Relaxed point defects in GeAl2O5 (C2/c)

Each is one defect in a periodic cell, named by the atoms that it adds and removes. Nearby atoms may have rearranged, and its site needn't be the most stable one. Unless it was free, the lattice is the bulk crystal's, which may come from another functional.

One interstitial Cl atom (Al24ClGe12O60, charge -1), loosely relaxed in r2SCAN:
97
Lattice="-9.4914 0 0.0977 -2.3091 7.2458 -6.2673 -2.3091 -7.2458 -6.2673" pbc="T T T"
O -12.69 0.815 -11.607
O -5.665 -0.796 -11.117
Al -8.643 -0.018 -11.138
O -9.988 1.468 -10.934
Al -11.284 -0.068 -10.813
O -7.355 0.842 -10.267
Cl -3.67 -0.853 -9.776
O -4.933 -3.172 -9.742
O -9.649 -0.75 -9.679
O -4.979 1.679 -9.724
Ge -10.469 -2.444 -9.389
Ge -5.942 0.043 -9.337
Ge -10.581 2.435 -9.341
O -6.776 3.253 -9.061
O -6.767 -1.645 -9.028
O -11.433 0.836 -8.982
O -9.149 -3.178 -8.369
O -9.189 1.728 -8.355
O -4.434 4.114 -8.442
Al -9.898 0.085 -7.977
Al -5.155 2.498 -8.012
Al -9.879 -4.802 -7.947
Al -5.198 -2.323 -7.928
Al -9.896 4.897 -7.928
O -6.452 -3.852 -7.806
O -11.177 -1.454 -7.796
O -4.814 -0.531 -7.827
O -6.572 1.064 -7.805
Al -3.026 -4.744 -7.685
O -11.191 3.422 -7.748
Al -3.033 4.894 -7.661
Al -7.797 -2.362 -7.56
Al -3.091 0.066 -7.633
Al -7.781 2.497 -7.601
O -3.729 -3.107 -7.261
O -3.72 1.736 -7.258
O -8.445 -5.568 -7.215
O -8.503 -0.724 -7.187
O -8.483 4.118 -7.148
O -6.084 -6.416 -6.571
O -6.14 3.204 -6.592
O -10.905 -4.035 -6.532
O -6.3 -1.715 -6.489
O -10.913 0.77 -6.524
O -10.926 5.638 -6.476
Ge -2.396 -7.215 -6.264
Ge -7.063 -4.82 -6.231
Ge -11.79 -2.397 -6.204
Ge -7.078 0.006 -6.241
Ge -11.807 2.413 -6.198
Ge -7.069 4.835 -6.206
O -3.259 -5.547 -5.958
O -7.892 6.558 -5.964
O -8.056 -3.24 -5.883
O -3.18 -0.771 -5.916
O -7.972 1.632 -5.881
O -3.193 4.07 -5.941
O -5.672 -4.053 -5.269
O -5.647 0.723 -5.295
O -5.688 5.568 -5.27
O -10.389 -1.672 -5.23
O -10.374 3.055 -5.242
Al -6.308 2.348 -4.861
Al -11.112 -4.854 -4.805
Al -6.372 -2.45 -4.79
Al -11.092 -0.045 -4.807
Al -10.943 4.683 -4.827
O -2.926 -3.355 -4.711
O -2.932 1.45 -4.717
O -7.694 -0.966 -4.629
O -7.499 3.739 -4.64
Al -4.27 -4.847 -4.497
Al -9.003 -2.465 -4.451
Al -4.228 -0.038 -4.519
Al -4.234 4.819 -4.53
O -9.223 5.256 -4.508
Al -8.937 2.337 -4.448
O -4.944 -1.649 -4.083
O -4.912 3.162 -4.103
O -9.71 -4.079 -4.002
O -9.69 0.73 -4.024
O -2.623 -0.752 -3.467
O -7.367 -3.173 -3.387
O -7.352 1.605 -3.391
Ge -3.532 -2.386 -3.123
Ge -8.294 -0.004 -3.057
Ge -3.524 2.447 -3.136
O -4.437 0.793 -2.803
O -9.165 3.197 -2.756
O -9.188 -1.646 -2.725
O -2.115 1.709 -2.197
O -6.88 -0.74 -2.102
Al -2.824 0.085 -1.759
O -4.137 -1.425 -1.559
O -8.91 0.988 -1.502
Al -5.448 0.06 -1.393
O -1.41 -0.712 -1.059

One interstitial Cl atom (Al24ClGe12O60, charge +1), loosely relaxed in r2SCAN:
97
Lattice="-9.4914 0 0.0977 -2.3091 7.2458 -6.2673 -2.3091 -7.2458 -6.2673" pbc="T T T"
O -12.696 0.737 -11.494
Al -8.653 -0.068 -11.083
O -5.218 -0.976 -10.973
O -9.961 1.426 -10.887
Al -11.301 -0.064 -10.735
O -11.991 -1.69 -10.314
O -7.244 0.717 -10.309
O -4.895 -3.215 -9.735
O -4.92 1.642 -9.73
O -9.693 -0.797 -9.647
Ge -5.806 -0.003 -9.404
Ge -10.624 -2.435 -9.322
Ge -10.577 2.408 -9.327
O -6.693 -1.674 -9.074
O -11.494 0.77 -8.998
O -6.744 3.177 -9.019
O -9.184 -3.139 -8.359
O -4.423 -0.737 -8.442
O -9.173 1.693 -8.362
O -4.419 4.101 -8.442
Al -5.11 -2.369 -8.057
Al -9.947 0.113 -8.042
Al -5.126 2.479 -8.002
Al -9.871 -4.777 -7.924
Al -9.853 4.882 -7.919
O -6.427 -3.883 -7.805
O -11.367 -1.489 -7.783
O -6.378 0.982 -7.8
O -11.193 3.393 -7.767
Al -3.026 -4.821 -7.673
Al -7.672 -2.462 -7.691
Al -3.01 4.887 -7.668
Al -3.053 0.059 -7.638
Al -7.75 2.46 -7.585
O -8.236 -0.654 -7.426
O -3.798 -3.227 -7.237
O -3.731 1.693 -7.237
O -8.459 4.08 -7.159
O -8.457 -5.557 -7.148
O -6.085 -1.648 -6.571
O -6.132 -6.484 -6.532
O -10.914 -4.018 -6.493
O -10.962 0.796 -6.522
O -6.137 3.196 -6.542
O -10.888 5.595 -6.512
Ge -2.492 -2.461 -6.265
Ge -2.327 2.431 -6.289
Ge -7.025 -4.856 -6.195
Cl -9.428 -1.215 -6.183
Ge -6.864 0.031 -6.217
Ge -7.056 4.827 -6.208
O -3.222 4.057 -5.952
O -3.217 -5.623 -5.943
O -7.884 -3.222 -5.865
O -3.265 -0.778 -5.913
O -7.931 1.59 -5.892
O -7.958 6.469 -5.874
O -5.649 5.561 -5.251
O -5.622 -4.12 -5.246
O -5.554 0.802 -5.249
O -10.387 3.13 -5.236
O -10.619 -1.782 -4.947
Al -11.097 -4.89 -4.8
Al -6.302 -2.484 -4.846
Al -6.328 2.394 -4.812
Al -11.079 4.761 -4.803
O -2.978 -3.412 -4.683
Al -11.176 0.034 -4.695
O -2.927 1.457 -4.679
O -7.469 -0.934 -4.602
O -7.666 3.846 -4.633
Al -4.228 -4.907 -4.48
Al -8.974 2.347 -4.462
Al -4.22 4.777 -4.527
Al -4.247 -0.059 -4.426
Al -8.9 -2.547 -4.345
O -9.673 -4.124 -4.023
O -4.931 -1.69 -4.042
O -9.663 0.711 -4.025
O -4.924 3.173 -4.049
O -7.35 -3.198 -3.389
O -2.663 -0.75 -3.406
O -7.343 1.65 -3.388
Ge -3.547 -2.423 -3.079
Ge -8.22 0.009 -3.065
Ge -3.523 2.41 -3.109
O -4.462 0.789 -2.75
O -9.148 -1.63 -2.74
O -9.192 3.169 -2.731
O -2.122 1.647 -2.168
O -6.854 -0.737 -2.072
Al -2.825 0.043 -1.689
O -4.138 -1.451 -1.511
O -8.868 0.973 -1.485
Al -5.457 0.058 -1.315
O -1.395 -0.742 -0.968
Ge -9.48 -0.008 0.09

One interstitial Cl atom (Al24ClGe12O60, charge +3), loosely relaxed in r2SCAN:
97
Lattice="-9.4914 0 0.0977 -2.3091 7.2458 -6.2673 -2.3091 -7.2458 -6.2673" pbc="T T T"
Cl -5.674 0.008 -12.239
O -12.591 0.757 -11.364
Al -8.636 0.009 -11.018
O -9.955 1.439 -10.878
O -5.279 -1.115 -10.804
Al -11.238 -0.047 -10.481
O -7.232 0.775 -10.272
O -12.011 -1.666 -10.232
O -4.937 -3.203 -9.66
O -9.686 -0.752 -9.654
O -4.937 1.634 -9.715
Ge -10.592 -2.408 -9.307
Ge -10.579 2.414 -9.307
Ge -5.879 0.021 -9.248
O -6.788 -1.64 -8.987
O -6.741 3.217 -9.006
O -11.492 0.803 -8.906
O -9.164 -3.133 -8.391
O -4.448 -0.723 -8.384
O -9.174 1.682 -8.356
O -4.422 4.117 -8.413
Al -9.88 -4.719 -8.025
Al -5.138 -2.357 -7.956
Al -5.116 2.498 -7.967
Al -9.86 4.758 -7.989
Al -9.877 0.071 -7.863
O -6.502 -3.915 -7.773
O -6.452 0.997 -7.757
Al -3.023 -4.718 -7.678
O -11.176 -1.437 -7.73
O -11.184 3.385 -7.741
Al -2.962 4.82 -7.683
Al -7.783 -2.36 -7.57
Al -3.038 0.065 -7.607
Al -7.763 2.457 -7.588
O -3.709 -3.117 -7.225
O -3.725 1.702 -7.193
O -8.451 4.084 -7.177
O -8.591 -5.682 -7.143
O -8.468 -0.731 -7.136
O -6.194 -6.493 -6.545
O -10.886 -4.073 -6.51
O -6.16 -1.654 -6.528
O -10.898 0.791 -6.464
O -6.133 3.215 -6.529
O -10.774 5.574 -6.507
Ge -7.073 -4.827 -6.184
Ge -11.792 -2.407 -6.164
Ge -7.059 0.003 -6.207
Ge -2.325 2.42 -6.229
Ge -7.073 4.815 -6.21
O -3.32 -5.396 -5.942
O -8.005 -3.22 -5.886
O -3.222 -0.772 -5.92
O -7.969 1.65 -5.876
O -3.202 4.107 -5.926
O -8.2 6.511 -5.942
O -5.655 0.731 -5.266
O -5.672 -4.09 -5.241
O -10.393 -1.675 -5.2
O -10.41 3.168 -5.201
O -5.705 5.62 -5.246
Al -11.098 -4.86 -4.759
Al -6.332 -2.463 -4.825
Al -11.106 -0.049 -4.789
Al -6.346 2.357 -4.847
O -2.915 -3.365 -4.669
O -2.937 1.457 -4.666
Al -11.1 4.771 -4.744
O -7.655 -0.98 -4.626
O -7.686 3.889 -4.637
Al -8.999 -2.49 -4.456
Al -4.248 -0.05 -4.53
Al -8.993 2.389 -4.48
Al -4.274 -4.806 -4.414
Al -4.315 4.753 -4.434
O -4.955 3.138 -4.05
O -9.68 -4.1 -3.987
O -4.952 -1.659 -4.024
O -9.714 0.769 -4.017
O -7.352 -3.199 -3.403
O -2.621 -0.773 -3.447
O -7.349 1.629 -3.422
Ge -8.31 0.011 -3.182
Ge -3.519 -2.405 -3.107
Ge -3.526 2.433 -3.104
O -4.443 0.782 -2.783
O -9.155 -1.634 -2.72
O -9.171 3.178 -2.728
O -2.114 1.673 -2.131
O -6.911 -0.697 -1.993
Al -2.897 0.086 -1.84
O -4.17 -1.431 -1.517
O -8.78 0.955 -1.509
Al -5.332 0.048 -1.382
O -1.511 -0.803 -1.087
Ge -7.728 -0.027 -0.379

One interstitial Cl atom (Al24ClGe12O60, atomic moments summing to 0.9 μB), loosely relaxed in r2SCAN:
97
Lattice="-9.4914 0 0.0977 -2.3091 7.2458 -6.2673 -2.3091 -7.2458 -6.2673" pbc="T T T"
O -12.716 0.747 -11.512
Al -8.651 -0.021 -11.176
O -5.478 -0.869 -11.014
O -9.983 1.474 -10.934
O -11.607 -1.92 -10.792
Al -11.239 -0.018 -10.81
O -7.346 0.83 -10.332
O -4.986 -3.191 -9.744
O -9.662 -0.748 -9.701
O -4.969 1.635 -9.715
Ge -10.45 -2.442 -9.384
Cl -12.964 -1.117 -9.427
Ge -6.011 0.058 -9.357
Ge -10.58 2.445 -9.332
O -6.766 3.237 -9.069
O -6.802 -1.633 -9.036
O -11.44 0.837 -8.982
O -9.127 -3.192 -8.385
O -9.184 1.721 -8.364
O -4.436 4.113 -8.448
O -4.796 -0.529 -7.989
Al -9.884 0.08 -7.971
Al -5.159 2.497 -8.022
Al -9.875 -4.795 -7.948
Al -5.211 -2.368 -7.935
Al -9.893 4.904 -7.937
O -6.462 -3.851 -7.807
O -6.574 1.051 -7.809
Al -3.027 -4.746 -7.685
O -11.057 -1.474 -7.744
O -11.197 3.421 -7.747
Al -3.039 4.903 -7.673
Al -7.799 -2.354 -7.563
Al -3.045 0.116 -7.599
Al -7.785 2.504 -7.604
O -3.721 -3.106 -7.259
O -8.459 -5.57 -7.196
O -8.494 -0.718 -7.18
O -3.735 1.739 -7.245
O -8.479 4.129 -7.158
O -6.099 -6.41 -6.589
O -6.147 3.206 -6.595
O -10.896 -4.052 -6.523
O -6.253 -1.676 -6.511
O -10.921 0.778 -6.522
O -10.939 5.639 -6.504
Ge -2.379 -7.217 -6.263
Ge -2.325 2.423 -6.29
Ge -7.067 -4.812 -6.235
Ge -11.772 -2.404 -6.202
Ge -7.099 0.016 -6.222
Ge -7.039 4.846 -6.244
O -3.25 -5.565 -5.952
O -7.882 6.551 -5.964
O -8.032 -3.211 -5.881
O -3.204 -0.774 -5.948
O -7.983 1.653 -5.879
O -3.211 4.076 -5.942
O -5.672 -4.049 -5.281
O -5.656 0.734 -5.305
O -5.655 5.584 -5.288
O -10.4 -1.668 -5.206
O -10.399 3.09 -5.232
Al -6.338 2.359 -4.864
Al -11.071 4.702 -4.874
Al -11.108 -4.873 -4.789
Al -6.374 -2.444 -4.807
Al -11.096 -0.04 -4.793
O -2.925 -3.369 -4.713
O -2.941 1.446 -4.72
O -7.54 3.798 -4.656
O -7.693 -0.956 -4.634
Al -4.266 -4.832 -4.519
Al -4.242 -0.039 -4.526
Al -4.254 4.8 -4.504
Al -9.006 -2.461 -4.445
Al -8.966 2.355 -4.449
O -4.945 -1.653 -4.088
O -4.941 3.154 -4.102
O -9.703 -4.085 -4.009
O -9.696 0.745 -4.02
O -2.627 -0.75 -3.468
O -7.371 -3.167 -3.39
O -7.367 1.626 -3.398
Ge -3.53 -2.389 -3.135
Ge -8.297 0.007 -3.06
Ge -3.548 2.428 -3.14
O -4.452 0.789 -2.809
O -9.17 3.226 -2.762
O -9.197 -1.633 -2.73
O -2.122 1.711 -2.197
O -6.884 -0.728 -2.107
Al -2.822 0.084 -1.759
O -4.134 -1.425 -1.568
O -8.906 0.991 -1.491
Al -5.453 0.068 -1.398
O -1.425 -0.713 -1.008

One interstitial Cl atom (Al24ClGe12O60, charge +2, atomic moments summing to 0.9 μB), loosely relaxed in r2SCAN:
97
Lattice="-9.4914 0 0.0977 -2.3091 7.2458 -6.2673 -2.3091 -7.2458 -6.2673" pbc="T T T"
O -12.587 0.761 -11.369
Al -8.622 0.011 -11.02
O -9.956 1.441 -10.874
O -5.275 -1.118 -10.777
Al -11.235 -0.046 -10.494
O -7.223 0.776 -10.285
O -12.012 -1.66 -10.226
O -9.687 -0.745 -9.653
O -4.911 1.633 -9.683
O -4.911 -3.227 -9.632
Ge -10.595 -2.402 -9.306
Ge -5.823 -0.006 -9.336
Ge -10.581 2.412 -9.307
O -6.78 -1.651 -8.982
O -6.763 3.211 -9.015
O -11.492 0.803 -8.908
O -4.429 4.041 -8.451
O -9.155 -3.123 -8.403
O -4.433 -0.72 -8.362
O -9.175 1.68 -8.357
Al -9.871 -4.707 -8.024
Al -5.131 -2.347 -7.963
Al -5.119 2.45 -7.969
Al -9.872 4.762 -7.985
Al -9.872 0.07 -7.862
O -6.501 -3.916 -7.769
O -6.445 0.98 -7.779
O -11.166 -1.428 -7.724
O -11.187 3.379 -7.743
Al -2.994 4.773 -7.689
Al -3.015 -4.705 -7.634
Al -7.772 -2.358 -7.579
Al -3.031 0.068 -7.601
Al -7.758 2.452 -7.595
O -3.704 -3.102 -7.212
O -3.715 1.695 -7.171
O -8.469 4.071 -7.174
O -8.58 -5.655 -7.145
O -8.463 -0.733 -7.137
O -6.231 -6.501 -6.546
O -10.855 -4.033 -6.511
O -6.152 -1.656 -6.526
O -10.883 0.796 -6.455
O -6.139 3.211 -6.538
O -10.787 5.56 -6.507
Cl -3.478 -7.077 -6.257
Ge -7.082 -4.828 -6.188
Ge -7.036 0.006 -6.229
Ge -2.317 2.418 -6.205
Ge -7.09 4.816 -6.215
Ge -11.784 -2.395 -6.148
O -8 -3.211 -5.883
O -3.213 -0.761 -5.915
O -7.964 1.644 -5.882
O -3.194 4.076 -5.914
O -8.22 6.508 -5.941
O -3.214 -5.319 -5.83
O -5.641 0.734 -5.268
O -5.67 -4.096 -5.247
O -10.38 -1.657 -5.191
O -10.405 3.185 -5.191
O -5.735 5.611 -5.236
Al -6.331 2.364 -4.851
Al -11.112 -4.862 -4.753
Al -6.331 -2.467 -4.83
Al -11.104 -0.043 -4.776
O -2.906 -3.318 -4.653
Al -11.13 4.803 -4.732
O -7.648 -0.974 -4.628
O -2.92 1.452 -4.647
O -7.693 3.888 -4.639
Al -8.994 -2.486 -4.452
Al -4.24 -0.057 -4.512
Al -8.987 2.401 -4.478
Al -4.297 4.786 -4.455
Al -4.268 -4.806 -4.41
O -4.937 3.15 -4.058
O -9.677 -4.099 -3.993
O -4.961 -1.661 -4.026
O -9.706 0.777 -4.012
O -2.644 -0.769 -3.455
O -7.352 -3.198 -3.402
O -7.337 1.64 -3.433
Ge -8.293 0.017 -3.187
Ge -3.524 -2.414 -3.097
Ge -3.521 2.431 -3.09
O -4.443 0.785 -2.775
O -9.154 -1.63 -2.716
O -9.165 3.186 -2.716
O -2.104 1.662 -2.097
O -6.923 -0.688 -1.986
Al -2.88 0.049 -1.811
O -4.221 -1.447 -1.526
O -8.751 0.995 -1.529
Al -5.348 0.058 -1.371
O -1.686 -1.066 -1.068
Ge -7.791 -0.038 -0.376
